Relaxed structures from a DFT study of these cases:
- an O vacancy with added H and F near the interface of amorphous SiO2 on amorphous InGaZnO4 (model 2)
- an O vacancy near the interface of amorphous SiO2 on amorphous InGaZnO4 (model 2)

They can include metastable forms and reference structures, such as a clean host or a free molecule. Learned potentials proposed many of the starting structures, and made any amorphous part.

A periodic cell (FGa20HIn20O149Si35Zn20, charge +2), relaxed in r2SCAN:
246
Lattice="11 0 0 0 11 0 0 0 26.7144" pbc="T T T"
In 10.984 9.022 0.033
In 8.393 5.761 0.066
Zn 9.009 1.15 0.202
O 6.975 1.437 0.179
O 3.534 9.041 0.16
O 7.252 3.933 0.545
Zn 10.728 3.499 0.591
O 6.721 6.893 0.734
O 6.776 9.46 0.897
Zn 5.865 0.136 0.95
O 9.72 10.534 0.966
Ga 2.537 10.496 1.075
Zn 2.663 7.551 1.228
O 9.746 7.802 1.284
Zn 2.356 2.555 1.657
O 3.959 6.237 1.702
O 4.198 0.065 1.8
O 9.57 2.393 1.815
O 1.439 9.164 1.817
O 1.028 4.089 1.987
O 1.577 0.851 2.105
O 9.095 5.321 2.085
In 8.493 9.221 2.227
Zn 10.741 6.512 2.264
Zn 10.541 0.699 2.405
In 7.915 3.432 2.576
In 5.733 6.663 2.567
O 3.471 3.285 2.993
O 1.478 6.806 2.962
In 2.85 5.233 3.187
O 6.612 2.025 3.391
O 7.472 7.646 3.444
Ga 4.546 10.271 3.459
O 8.963 10.793 3.545
O 6.778 5.075 3.618
Ga 1.596 8.566 3.631
O 3.506 8.77 3.736
O 6.353 10.196 3.708
In 0.095 3.584 3.756
Ga 8.518 5.994 3.809
Zn 4.806 2.385 3.985
Zn 1.92 0.742 4.086
Ga 7.375 0.654 4.396
O 0.27 1.66 4.358
O 9.2 4.059 4.402
O 4.443 6.262 4.432
O 10.053 6.766 4.442
O 3.802 0.625 4.505
O 0.9 9.994 4.621
Zn 6.89 8.706 5.044
Zn 10.152 0.13 5.137
O 1.567 4.628 5.123
Ga 5.78 5.145 5.28
Ga 3.708 7.733 5.437
O 8.653 1.306 5.636
O 4.612 3.662 5.584
O 1.769 7.774 5.565
O 5.049 9.028 5.947
O 6.18 0.88 6.144
In 0.235 6.312 6.082
O 6.672 6.68 6.137
Ga 2.835 3.702 6.188
O 8.238 9.534 6.163
O 7.109 4.186 6.338
In 9.112 3.193 6.386
In 4.27 0.07 6.516
Ga 1.084 9.458 6.475
O 2.639 1.882 6.657
O 0.055 10.993 6.947
Zn 6.186 2.626 7.002
O 3.949 6.807 7.076
O 9.556 5.253 7.156
Zn 7.858 0.332 7.254
Ga 7.718 5.692 7.344
O 2.682 9.839 7.32
Zn 5.647 7.803 7.393
Ga 0.98 1.462 7.476
O 10.956 2.984 7.454
O 10.818 8.329 7.47
Ga 8.988 8.746 7.598
O 2.889 4.275 7.961
O 8.066 2.212 8.093
O 1.003 6.135 8.181
Ga 2.897 6.092 8.347
O 8.138 7.299 8.394
O 4.614 0.32 8.607
Zn 10.934 4.53 8.62
Zn 3.345 2.501 8.704
O 5.349 2.891 8.691
O 8.324 10.042 8.82
O 7.131 5.071 9.114
O 1.755 1.448 9.195
Ga 0.56 7.788 9.239
O 5.375 8.352 9.186
In 3.581 9.58 9.197
H 5.002 6.756 9.474
O 2.534 7.624 9.661
Ga 8.582 2.681 9.767
Ga 5.527 4.36 9.798
O 4.459 5.95 9.766
Ga 8.624 6.091 9.864
Zn 9.77 10.553 10.05
O 0.433 9.517 10.081
O 9.933 1.481 10.175
O 9.498 4.35 10.161
In 5.354 1.309 10.283
O 10.238 7.029 10.258
In 7.042 8.926 10.287
Ga 0.645 1.99 10.533
O 4.137 3.123 10.735
O 1.087 3.781 10.867
O 7.271 2.235 11.044
O 3.459 10.518 11.074
O 7.8 7.072 11.216
Ga 3.619 7.121 11.3
O 6.076 10.604 11.254
O 8.679 9.709 11.568
Ga 2.767 3.866 11.665
F 6.005 4.774 11.708
In 1.522 10.115 11.745
Zn 10.615 4.691 11.888
O 5.236 7.868 12.017
O 0.926 1.114 12.113
O 3.078 5.617 12.233
In 9.649 7.936 12.232
O 2.624 8.26 12.395
In 7.49 0.276 12.564
Zn 7.125 3.322 12.704
O 10.766 6.299 12.859
In 6.703 6.514 12.897
In 4.319 9.667 12.856
Zn 1.364 7.115 13.344
O 0.272 9.078 13.334
O 2.64 3.342 13.406
O 6.127 1.93 13.477
O 8.078 4.8 13.469
O 10.338 3.527 13.614
O 8.969 0.789 13.795
O 2.433 10.513 13.819
In 0.919 2.121 13.904
O 8.222 7.62 13.874
O 5.702 10.562 14.121
In 3.409 5.038 14.311
O 5.271 6.158 14.428
Si 1.121 9.881 14.503
Si 9.178 4.194 14.568
Si 5.615 1.072 14.768
O 0.149 0.108 14.977
Si 9.501 0.07 15.12
O 2.146 6.495 15.126
O 4.136 1.506 15.255
O 8.87 9.615 15.338
O 8.262 3.13 15.381
Si 8.169 8.178 15.397
O 4.016 8.227 15.559
O 1.637 2.527 15.724
O 9.81 5.138 15.731
Si 5.28 7.213 15.711
O 6.582 8.129 15.766
O 1.429 8.923 15.755
O 6.617 1.236 16.036
Si 2.521 7.783 16.081
Si 3.15 2.405 16.165
O 3.88 3.971 16.169
O 9.219 0.923 16.445
Si 7.997 1.97 16.48
O 8.901 7.362 16.557
O 5.05 6.229 16.964
Si 9.379 5.922 17.102
Si 4.628 4.748 17.458
O 3.142 1.931 17.685
O 2.581 7.561 17.652
O 5.906 3.911 17.882
O 8.175 5.17 17.875
O 8.015 2.53 17.982
O 10.553 6.176 18.172
O 0.732 0.779 18.421
Si 7.397 3.911 18.528
O 3.596 4.839 18.661
Si 1.995 1.769 18.815
Si 2.579 7.934 19.237
O 1.381 3.193 19.262
O 9.852 9.775 19.263
O 2.995 9.467 19.5
Si 10.838 0.05 19.582
Si 10.847 6.555 19.737
O 1.123 7.537 19.781
O 2.873 1.093 19.996
O 3.642 7.039 20.037
O 7.391 3.923 20.131
Si 3.773 5.445 20.172
O 9.905 1.138 20.362
O 9.673 7.429 20.444
O 0.109 5.151 20.516
Si 9.269 8.992 20.612
O 0.945 10.509 20.646
Si 2.543 10.617 20.564
Si 1.236 3.989 20.669
O 5.239 5.209 20.721
O 7.676 9.05 20.963
O 2.631 4.733 21.05
Si 6.493 4.46 21.379
Si 9.367 0.593 21.804
O 0.958 2.857 21.786
O 9.799 9.981 21.843
O 7.745 0.54 21.897
O 3.165 10.505 22.019
Si 7.215 10.013 22.219
O 5.902 3.241 22.255
O 7.322 5.505 22.252
O 5.624 9.873 22.313
O 10.013 1.515 22.959
Si 4.394 10.617 23.037
Si 0.439 2.258 23.184
O 4.887 1.106 23.404
O 9.6 4.979 23.404
O 8.822 7.407 23.366
Si 8.249 5.889 23.515
Si 5.327 2.633 23.618
O 7.815 9.728 23.71
O 1.371 1.21 24.022
O 3.97 3.375 24.181
O 0.462 3.474 24.237
O 0.922 6.007 24.287
Si 8.862 8.676 24.37
O 3.894 9.926 24.402
Si 10.763 4.889 24.494
O 6.471 2.818 24.767
O 3.191 7.355 24.814
O 10.299 9.195 24.822
O 7.535 5.642 24.916
Si 2.041 6.367 25.396
O 5.572 8.29 25.446
Si 3.997 8.653 25.373
Si 1.201 1.254 25.643
Si 3.468 3.525 25.706
O 8.166 8.186 25.788
O 2.746 4.954 25.919
O 10.225 4.902 26.051
O 10.785 1.816 26.204
O 2.383 2.353 26.246
O 1.527 10.791 26.249
Si 6.365 2.899 26.383
Si 6.737 8.235 26.529
O 1.289 7.131 26.615
O 4.757 3.178 26.679

A periodic cell (FGa20HIn20O149Si35Zn20), relaxed in r2SCAN:
246
Lattice="11 0 0 0 11 0 0 0 26.7144" pbc="T T T"
In 10.985 9.006 0.038
O 6.978 1.435 0.145
In 8.414 5.793 0.101
O 3.519 9.02 0.146
Zn 9.011 1.124 0.202
O 7.247 3.945 0.526
Zn 10.712 3.482 0.604
O 6.712 6.915 0.726
O 6.788 9.489 0.887
O 9.729 10.508 0.965
Zn 5.911 0.19 1.065
Ga 2.538 10.482 1.072
Zn 2.648 7.531 1.235
O 9.719 7.753 1.244
Zn 2.34 2.534 1.684
O 3.954 6.218 1.68
O 4.196 0.04 1.797
O 9.529 2.361 1.768
O 1.424 9.149 1.798
O 1.01 4.047 1.992
O 1.576 0.827 2.086
O 9.082 5.294 2.087
In 8.488 9.196 2.233
Zn 10.704 6.513 2.322
Zn 10.522 0.7 2.429
In 7.897 3.408 2.566
In 5.719 6.652 2.566
O 3.529 3.293 2.922
O 1.479 6.795 2.926
In 2.853 5.215 3.186
O 6.589 1.96 3.306
O 7.471 7.618 3.434
Ga 4.532 10.246 3.466
O 8.945 10.774 3.536
O 6.753 5.047 3.604
Ga 1.586 8.548 3.628
O 3.493 8.744 3.703
O 6.344 10.171 3.675
In 0.093 3.598 3.8
Ga 8.492 5.951 3.826
Zn 4.801 2.36 3.977
Zn 1.897 0.717 4.09
O 0.228 1.629 4.285
Ga 7.351 0.636 4.396
O 9.16 4.032 4.387
O 4.435 6.25 4.419
O 10.055 6.73 4.403
O 3.783 0.611 4.488
O 0.875 9.981 4.604
Zn 6.877 8.681 5.039
Zn 10.121 0.107 5.148
O 1.583 4.614 5.088
Ga 5.763 5.127 5.281
Ga 3.698 7.721 5.429
O 1.762 7.766 5.534
O 8.638 1.297 5.626
O 4.598 3.639 5.553
O 5.04 9.014 5.917
O 6.168 0.888 6.085
In 0.218 6.315 6.091
O 6.665 6.664 6.123
O 8.231 9.522 6.137
Ga 2.83 3.674 6.172
O 7.078 4.166 6.344
In 9.09 3.179 6.396
In 4.259 0.076 6.518
Ga 1.071 9.452 6.469
O 2.624 1.858 6.63
O 0.048 10.993 6.939
Zn 6.163 2.603 7.034
O 9.534 5.238 7.136
O 3.939 6.802 7.065
Zn 7.815 0.322 7.258
O 2.668 9.838 7.3
O 10.96 2.983 7.426
Ga 7.694 5.673 7.355
Zn 5.638 7.801 7.388
O 10.804 8.314 7.439
Ga 0.981 1.457 7.478
Ga 8.971 8.732 7.582
O 2.872 4.287 7.924
O 8.044 2.208 8.09
O 0.993 6.132 8.173
Ga 2.895 6.092 8.352
O 8.131 7.28 8.387
O 4.78 0.15 8.563
Zn 10.918 4.527 8.612
O 5.295 2.838 8.707
Zn 3.292 2.603 8.781
O 8.323 10.039 8.796
O 7.122 5.043 9.128
O 1.758 1.471 9.197
Ga 0.563 7.787 9.233
O 5.383 8.28 9.205
In 3.585 9.531 9.172
H 5.014 6.731 9.478
O 2.534 7.601 9.655
Ga 8.564 2.684 9.769
Ga 5.517 4.321 9.813
O 4.456 5.921 9.761
Ga 8.62 6.094 9.871
O 0.486 9.533 10.042
Zn 9.811 10.54 9.985
O 9.929 1.479 10.149
O 9.493 4.353 10.16
In 5.19 1.202 10.326
O 10.238 7.043 10.257
In 7.045 8.932 10.292
Ga 0.628 2.011 10.535
O 4.096 3.157 10.751
O 1.065 3.803 10.872
O 3.498 10.616 11.026
O 7.297 2.215 11.082
O 7.819 7.078 11.235
Ga 3.642 7.138 11.287
O 6.088 10.564 11.348
O 8.738 9.74 11.535
Ga 2.736 3.919 11.684
F 5.986 4.773 11.745
In 1.555 10.155 11.727
Zn 10.6 4.72 11.888
O 5.248 7.849 12.036
O 0.91 1.135 12.115
In 9.665 7.96 12.232
O 3.033 5.676 12.255
In 7.623 0.399 12.432
O 2.659 8.33 12.356
Zn 7.088 3.335 12.718
In 4.397 9.719 12.806
O 10.779 6.32 12.87
In 6.713 6.528 12.914
Zn 1.396 7.155 13.29
O 2.63 3.385 13.428
O 0.303 9.09 13.358
O 6.18 1.882 13.507
O 8.062 4.803 13.512
O 10.332 3.534 13.633
O 8.989 0.801 13.835
O 2.442 10.57 13.808
In 0.929 2.138 13.91
O 8.237 7.639 13.9
O 5.628 10.522 14.248
In 3.417 5.088 14.313
O 5.29 6.184 14.483
Si 1.152 9.917 14.504
Si 9.174 4.19 14.584
Si 5.631 1.044 14.794
O 0.168 0.127 15.009
Si 9.523 0.078 15.146
O 2.146 6.548 15.124
O 4.168 1.574 15.267
O 8.267 3.135 15.425
Si 8.191 8.191 15.419
O 8.908 9.62 15.392
O 4.042 8.245 15.642
O 1.643 2.542 15.745
O 9.818 5.129 15.753
Si 5.306 7.236 15.759
O 6.616 8.14 15.831
O 1.476 8.991 15.785
O 6.62 1.23 16.082
Si 2.529 7.814 16.091
Si 3.163 2.442 16.164
O 3.872 4.016 16.198
O 9.231 0.925 16.481
Si 8.001 1.962 16.503
O 8.928 7.366 16.579
O 5.085 6.254 17.026
Si 9.39 5.921 17.109
Si 4.638 4.77 17.475
O 3.16 1.958 17.69
O 2.546 7.548 17.667
O 5.908 3.916 17.903
O 8.187 5.178 17.899
O 8.02 2.53 18.011
O 10.566 6.166 18.188
O 0.742 0.795 18.417
Si 7.402 3.917 18.536
O 3.61 4.847 18.689
Si 2.006 1.788 18.803
Si 2.567 7.937 19.24
O 1.386 3.207 19.265
O 9.865 9.78 19.253
O 2.985 9.473 19.495
Si 10.844 0.064 19.569
Si 10.848 6.556 19.745
O 1.118 7.546 19.812
O 2.877 1.104 19.99
O 7.388 3.94 20.143
O 3.632 7.054 20.054
Si 3.776 5.46 20.19
O 9.901 1.145 20.346
O 9.668 7.433 20.441
O 0.111 5.155 20.535
Si 9.273 8.999 20.598
O 0.946 10.529 20.644
Si 2.544 10.63 20.554
Si 1.241 3.994 20.676
O 5.238 5.241 20.757
O 7.679 9.061 20.945
O 2.633 4.741 21.066
Si 6.489 4.465 21.391
Si 9.365 0.601 21.788
O 0.962 2.849 21.779
O 9.8 9.99 21.828
O 7.743 0.548 21.874
O 3.174 10.513 22.005
O 5.888 3.231 22.239
Si 7.218 10.02 22.206
O 7.316 5.495 22.282
O 5.627 9.871 22.301
O 10.008 1.522 22.942
Si 4.397 10.612 23.033
Si 0.44 2.254 23.18
O 4.9 1.097 23.401
O 9.608 4.992 23.403
O 8.809 7.418 23.356
Si 8.256 5.895 23.533
Si 5.326 2.63 23.613
O 7.828 9.745 23.69
O 1.367 1.2 24.007
O 3.964 3.364 24.165
O 0.462 3.473 24.222
O 0.933 5.997 24.268
Si 8.862 8.685 24.367
O 3.883 9.911 24.381
Si 10.769 4.888 24.498
O 6.479 2.833 24.745
O 3.209 7.341 24.788
O 10.305 9.187 24.812
O 7.562 5.658 24.94
Si 2.053 6.362 25.38
O 5.576 8.308 25.433
Si 3.995 8.645 25.368
Si 1.204 1.243 25.637
Si 3.466 3.512 25.698
O 8.154 8.215 25.774
O 2.752 4.947 25.896
O 10.233 4.895 26.047
O 10.784 1.804 26.178
O 2.383 2.343 26.222
O 1.539 10.779 26.228
Si 6.375 2.902 26.369
Si 6.732 8.261 26.531
O 1.297 7.134 26.582
O 4.763 3.168 26.651

A periodic cell (FGa20HIn20O149Si35Zn20), relaxed in r2SCAN:
246
Lattice="11 0 0 0 11 0 0 0 26.7144" pbc="T T T"
In 10.958 9.023 0.019
O 6.964 1.487 0.143
In 8.43 5.843 0.118
O 3.5 9.035 0.124
Zn 8.992 1.147 0.203
O 7.206 3.998 0.549
Zn 10.701 3.497 0.581
O 6.705 6.947 0.725
O 6.759 9.517 0.873
Zn 5.877 0.214 0.98
O 9.704 10.523 0.953
Ga 2.511 10.502 1.051
Zn 2.635 7.554 1.214
O 9.678 7.765 1.219
O 3.94 6.228 1.643
O 4.184 0.061 1.744
Zn 2.314 2.528 1.691
O 9.52 2.39 1.765
O 1.396 9.17 1.771
O 0.998 4.059 1.97
O 1.571 0.825 2.099
O 9.078 5.31 2.086
In 8.45 9.213 2.227
Zn 10.682 6.56 2.324
Zn 10.524 0.705 2.412
In 7.87 3.427 2.555
In 5.696 6.656 2.553
O 3.49 3.297 2.935
O 1.466 6.829 2.892
In 2.812 5.227 3.125
O 6.579 1.973 3.308
O 7.445 7.628 3.426
Ga 4.533 10.246 3.396
O 8.921 10.798 3.507
O 6.728 5.065 3.612
Ga 1.595 8.583 3.595
In 0.034 3.6 3.75
O 3.5 8.746 3.653
O 6.333 10.166 3.687
Ga 8.469 5.973 3.812
Zn 4.794 2.375 3.959
Zn 1.9 0.781 4.145
O 0.183 1.637 4.243
O 3.813 0.606 4.438
Ga 7.334 0.636 4.382
O 9.117 4.062 4.361
O 4.404 6.249 4.388
O 10.036 6.766 4.369
O 0.875 10.008 4.574
O 1.521 4.66 4.999
Zn 10.082 0.105 5.111
Zn 6.852 8.655 5.067
Ga 5.718 5.151 5.29
Ga 3.683 7.697 5.417
O 4.568 3.641 5.529
O 1.762 7.786 5.492
O 8.614 1.329 5.603
O 5.011 8.979 5.903
Ga 2.756 3.677 6.039
In 0.224 6.353 6.039
O 6.17 0.897 6.123
O 6.613 6.712 6.147
O 8.26 9.536 6.067
In 9 3.235 6.349
O 2.465 1.844 6.378
O 7.024 4.218 6.375
Ga 1.058 9.481 6.421
In 4.299 10.992 6.428
O 10.981 10.987 6.905
O 3.926 6.715 7.036
Zn 6.126 2.629 7.071
O 9.497 5.316 7.055
Zn 7.851 0.386 7.237
O 2.659 9.86 7.221
O 10.891 3.029 7.269
Ga 0.883 1.498 7.368
Ga 7.665 5.744 7.359
O 10.825 8.327 7.411
Zn 5.528 7.759 7.478
Ga 9.001 8.791 7.528
O 2.773 4.163 7.809
O 7.999 2.281 8.1
O 1.038 6.153 8.146
Ga 2.931 5.95 8.348
Zn 3.362 2.357 8.393
Zn 10.911 4.565 8.428
O 8.175 7.359 8.388
O 4.43 0.542 8.499
O 5.248 2.977 8.724
O 8.393 10.134 8.719
O 1.719 1.514 9.045
O 5.397 8.777 9.03
In 3.493 9.729 9.146
O 7.047 5.193 9.161
Ga 0.624 7.843 9.183
O 2.538 7.779 9.584
Ga 8.618 2.769 9.751
Ga 5.434 4.465 9.806
O 4.072 5.737 9.872
Ga 8.595 6.184 9.857
Zn 9.886 10.669 9.893
O 10.026 1.603 9.989
O 9.533 4.466 9.995
O 0.492 9.58 10.007
In 7.07 9.094 10.191
O 10.364 6.997 10.28
In 5.175 1.369 10.351
Ga 0.716 2.155 10.429
O 1.27 3.938 10.71
O 3.471 10.815 11.007
O 4.508 3.29 11.083
Ga 3.589 7.201 11.126
O 7.515 2.32 11.193
O 7.874 7.243 11.215
Zn 10.973 5.263 11.312
O 6.149 10.74 11.299
O 8.813 9.855 11.448
Ga 2.929 4.092 11.584
In 1.523 10.228 11.722
O 5.213 8.005 11.764
O 0.927 1.214 11.957
F 6.314 4.962 11.999
In 9.676 8.067 12.248
O 2.964 5.853 12.309
O 2.691 8.483 12.333
In 7.766 0.494 12.413
In 4.45 9.831 12.612
Zn 7.183 3.4 12.815
In 6.561 6.874 12.831
O 10.76 6.324 12.866
O 2.723 3.459 13.305
Zn 1.446 7.191 13.274
O 0.296 9.095 13.356
H 9.066 5.222 13.482
O 6.389 1.872 13.616
In 1.285 1.972 13.865
O 8.489 4.556 13.915
O 8.259 7.535 13.894
O 2.148 10.878 13.869
O 10.411 2.842 13.97
O 5.438 10.527 14.217
O 8.475 10.953 14.206
In 3.428 5.106 14.323
O 5.289 6.306 14.453
Si 1.007 9.971 14.564
Si 5.628 1.016 14.788
Si 9.494 3.635 14.972
O 2.192 6.6 15.114
O 4.186 1.679 15.159
O 10.931 10.996 15.194
Si 8.249 7.839 15.5
Si 9.367 10.609 15.456
O 1.776 2.707 15.702
O 4.088 8.309 15.718
O 8.356 2.795 15.752
Si 5.345 7.301 15.779
O 6.688 8.166 15.835
O 1.538 9.032 15.753
O 9.278 9.024 15.821
O 10.207 4.619 16.057
Si 2.568 7.857 16.095
O 6.442 1.073 16.197
Si 3.267 2.522 16.165
O 4.039 4.058 16.204
O 8.614 6.587 16.429
Si 7.861 1.603 16.74
O 8.943 0.417 16.785
O 5.172 6.304 17.035
Si 9.542 5.538 17.226
Si 4.795 4.807 17.485
O 3.229 1.97 17.667
O 2.531 7.571 17.668
O 6.11 4.023 17.897
O 8.631 4.662 18.217
O 10.599 6.312 18.171
O 7.783 2.145 18.255
O 0.777 0.834 18.387
Si 7.475 3.658 18.697
O 3.741 4.827 18.681
Si 2.055 1.817 18.768
O 1.435 3.238 19.232
Si 2.599 7.966 19.236
O 9.905 9.802 19.246
Si 10.874 0.098 19.539
O 3.026 9.499 19.494
Si 10.886 6.612 19.75
O 1.165 7.586 19.854
O 2.914 1.135 19.962
O 3.684 7.071 20.008
Si 3.833 5.482 20.168
O 9.93 1.181 20.312
O 7.338 3.755 20.287
O 0.143 5.183 20.492
O 9.706 7.474 20.466
Si 2.574 10.667 20.534
Si 1.279 4.027 20.643
Si 9.304 9.04 20.595
O 0.976 10.572 20.618
O 5.285 5.282 20.769
O 7.705 9.105 20.928
O 2.668 4.779 21.027
Si 6.451 4.428 21.456
O 7.762 0.593 21.847
Si 9.385 0.647 21.756
O 0.999 2.893 21.761
O 9.824 10.04 21.817
O 3.188 10.574 21.993
Si 7.232 10.068 22.181
O 5.75 3.24 22.281
O 7.297 5.448 22.334
O 5.64 9.926 22.278
O 10.023 1.577 22.904
Si 4.399 10.624 23.034
Si 0.46 2.293 23.155
O 8.764 7.435 23.344
O 9.607 5.019 23.401
O 4.89 1.086 23.501
Si 8.248 5.905 23.551
Si 5.257 2.638 23.669
O 7.835 9.787 23.667
O 1.364 1.228 23.996
O 3.888 3.357 24.206
O 0.47 3.5 24.211
O 0.928 6.02 24.257
Si 8.845 8.707 24.347
O 3.854 9.872 24.34
Si 10.768 4.909 24.492
O 6.428 2.902 24.768
O 3.213 7.315 24.798
O 10.298 9.185 24.788
O 7.576 5.682 24.97
Si 2.03 6.372 25.386
O 5.565 8.319 25.42
Si 3.982 8.636 25.355
Si 1.173 1.257 25.623
Si 3.416 3.523 25.739
O 8.137 8.261 25.761
O 2.697 4.954 25.935
O 10.234 4.916 26.041
O 10.749 1.819 26.153
O 2.341 2.347 26.249
O 1.505 10.793 26.213
Si 6.34 2.955 26.39
Si 6.717 8.284 26.52
O 1.271 7.163 26.57
O 4.723 3.19 26.684

A periodic cell (FGa20HIn20O149Si35Zn20, charge +2), relaxed in r2SCAN:
246
Lattice="11 0 0 0 11 0 0 0 26.7144" pbc="T T T"
In 8.324 5.689 0.033
O 1.309 6.974 0.037
In 10.991 9.073 0.047
Zn 8.955 1.106 0.206
O 6.958 1.372 0.18
O 3.552 9.075 0.171
O 7.224 3.888 0.545
Zn 10.652 3.408 0.552
O 6.719 6.875 0.714
O 6.833 9.441 0.91
O 9.736 10.54 0.99
Zn 5.888 0.09 1.053
Ga 2.537 10.53 1.086
Zn 2.737 7.621 1.276
O 9.854 7.796 1.292
Zn 2.298 2.62 1.633
Zn 0.019 6.269 1.651
O 3.992 6.274 1.732
O 4.187 0.07 1.829
O 9.499 2.365 1.777
O 1.46 9.166 1.804
O 0.926 4.16 1.896
O 9.125 5.337 2.04
O 1.561 0.89 2.069
In 8.575 9.192 2.236
Zn 10.511 0.743 2.432
In 7.934 3.479 2.611
In 5.785 6.691 2.578
O 3.372 3.33 3.011
O 1.401 6.762 2.975
In 2.896 5.317 3.256
O 6.588 2.07 3.371
O 7.51 7.689 3.416
Ga 4.505 10.265 3.497
O 6.844 5.129 3.614
Ga 1.503 8.519 3.624
O 8.93 10.809 3.55
O 3.444 8.772 3.732
O 6.32 10.237 3.695
In 0.17 3.651 3.767
Ga 8.662 6.078 3.756
Zn 4.768 2.414 3.94
Zn 1.896 0.735 4.055
O 0.255 1.692 4.295
Ga 7.343 0.698 4.39
O 9.276 4.131 4.399
O 4.481 6.31 4.447
O 3.772 0.655 4.498
O 0.849 10 4.58
O 9.907 6.949 4.733
Zn 6.922 8.749 5.012
Zn 10.123 0.172 5.127
O 1.592 4.661 5.126
Ga 5.832 5.17 5.26
Ga 3.686 7.781 5.435
O 4.632 3.698 5.536
O 8.642 1.373 5.61
O 1.748 7.797 5.563
O 5.043 9.083 5.91
O 6.175 0.939 6.133
O 6.686 6.712 6.134
Ga 2.867 3.716 6.166
In 0.224 6.341 6.158
O 8.205 9.599 6.185
O 7.127 4.212 6.338
In 9.133 3.241 6.391
Ga 1.057 9.486 6.437
In 4.27 0.135 6.517
O 2.66 1.904 6.651
O 0.046 0.036 6.914
Zn 6.193 2.67 7.036
O 3.934 6.89 7.084
Zn 7.855 0.38 7.245
O 9.549 5.255 7.262
Zn 5.639 7.843 7.321
O 2.65 9.918 7.269
Ga 7.717 5.727 7.352
Ga 1.001 1.483 7.46
O 10.985 3.011 7.454
O 10.826 8.368 7.486
Ga 8.996 8.775 7.579
O 2.904 4.313 7.91
O 8.066 2.242 8.093
O 1.035 6.154 8.229
Ga 2.955 6.118 8.392
O 8.119 7.358 8.403
O 4.702 0.231 8.602
O 5.33 2.917 8.722
Zn 10.967 4.536 8.665
Zn 3.305 2.619 8.765
O 8.358 10.075 8.824
O 7.097 5.127 9.112
O 1.778 1.448 9.185
Ga 0.582 7.828 9.243
O 5.403 8.4 9.174
In 3.409 9.698 9.194
H 5.184 7.491 9.489
O 2.537 7.749 9.625
Ga 8.57 2.696 9.776
Ga 5.452 4.461 9.765
O 4.29 5.917 9.809
Ga 8.631 6.117 9.852
Zn 9.823 10.58 10.038
O 0.506 9.591 10.055
O 9.946 1.511 10.157
O 9.47 4.373 10.187
O 10.233 7.096 10.248
In 5.294 1.296 10.302
In 7.149 8.969 10.292
Ga 0.66 1.993 10.528
O 4.069 3.083 10.748
O 1.072 3.796 10.841
O 7.279 2.199 11.059
O 3.474 10.619 11.083
O 7.816 7.098 11.216
O 6.103 10.582 11.246
Ga 3.641 7.069 11.257
O 8.747 9.742 11.576
Ga 2.742 3.894 11.678
F 5.973 4.776 11.696
In 1.539 10.133 11.78
Zn 10.591 4.681 11.898
O 5.253 7.849 11.972
O 0.916 1.127 12.116
O 3.004 5.645 12.287
In 9.67 7.939 12.255
O 2.664 8.276 12.334
In 7.519 0.327 12.524
Zn 7.09 3.332 12.686
O 10.79 6.297 12.843
In 4.355 9.655 12.807
In 6.701 6.516 12.883
Zn 1.421 7.09 13.284
O 0.299 9.057 13.341
O 2.617 3.345 13.415
O 6.122 1.922 13.471
O 8.06 4.795 13.463
O 10.322 3.522 13.613
O 8.977 0.789 13.798
O 2.443 10.496 13.823
In 0.906 2.122 13.915
O 8.227 7.606 13.874
O 5.693 10.548 14.11
In 3.398 5.03 14.332
O 5.265 6.16 14.419
Si 1.133 9.869 14.517
Si 9.158 4.186 14.564
Si 5.611 1.053 14.756
O 0.153 0.097 14.974
Si 9.505 0.058 15.116
O 2.138 6.501 15.118
O 4.136 1.502 15.249
O 8.882 9.601 15.334
O 8.247 3.12 15.379
Si 8.168 8.168 15.396
O 4.015 8.22 15.571
O 1.633 2.512 15.735
O 9.793 5.131 15.725
Si 5.279 7.208 15.706
O 6.58 8.126 15.759
O 1.435 8.93 15.784
O 6.615 1.212 16.024
Si 2.519 7.775 16.084
Si 3.15 2.391 16.164
O 3.874 3.961 16.175
O 9.22 0.912 16.441
Si 7.991 1.95 16.47
O 8.887 7.351 16.564
O 5.059 6.216 16.958
Si 9.373 5.911 17.1
Si 4.633 4.738 17.457
O 3.15 1.916 17.685
O 2.582 7.526 17.653
O 5.909 3.895 17.869
O 8.182 5.151 17.884
O 8.011 2.506 17.974
O 10.555 6.169 18.164
O 0.736 0.769 18.42
Si 7.397 3.888 18.52
O 3.61 4.827 18.668
Si 2.001 1.756 18.812
Si 2.584 7.914 19.233
O 1.388 3.18 19.262
O 9.858 9.762 19.261
O 2.992 9.451 19.483
Si 10.842 0.039 19.58
Si 10.851 6.542 19.729
O 1.131 7.517 19.784
O 2.877 1.079 19.994
O 3.652 7.028 20.04
O 7.38 3.885 20.122
Si 3.779 5.434 20.178
O 9.905 1.125 20.358
O 9.681 7.416 20.443
O 0.105 5.136 20.508
Si 9.278 8.978 20.61
O 0.95 10.498 20.645
Si 2.548 10.6 20.551
Si 1.237 3.98 20.664
O 5.238 5.19 20.744
O 7.687 9.028 20.968
O 2.629 4.728 21.05
Si 6.502 4.435 21.375
Si 9.364 0.581 21.798
O 0.955 2.855 21.788
O 9.805 9.972 21.841
O 7.742 0.518 21.898
O 3.185 10.474 21.999
O 7.361 5.485 22.214
Si 7.228 9.986 22.227
O 5.925 3.223 22.27
O 5.639 9.821 22.329
O 10.001 1.514 22.951
Si 4.403 10.577 23.027
Si 0.431 2.248 23.179
O 4.908 1.063 23.39
O 9.629 4.98 23.404
O 8.837 7.394 23.357
Si 8.266 5.875 23.488
Si 5.343 2.589 23.617
O 7.841 9.714 23.717
O 1.357 1.184 24.005
O 3.976 3.316 24.179
O 0.463 3.455 24.248
O 0.948 5.986 24.355
Si 8.884 8.654 24.371
O 3.872 9.884 24.38
Si 10.775 4.876 24.507
O 6.474 2.772 24.779
O 10.325 9.166 24.825
O 7.521 5.611 24.87
O 3.182 7.332 24.918
Si 4.008 8.65 25.395
Si 2.07 6.295 25.476
O 5.588 8.308 25.458
Si 1.178 1.217 25.624
Si 3.475 3.448 25.703
O 8.186 8.152 25.783
O 2.79 4.887 25.944
O 10.214 4.891 26.061
O 10.747 1.757 26.168
O 2.355 2.313 26.233
O 1.52 10.76 26.238
Si 6.354 2.83 26.395
Si 6.763 8.233 26.532
O 4.744 3.083 26.688
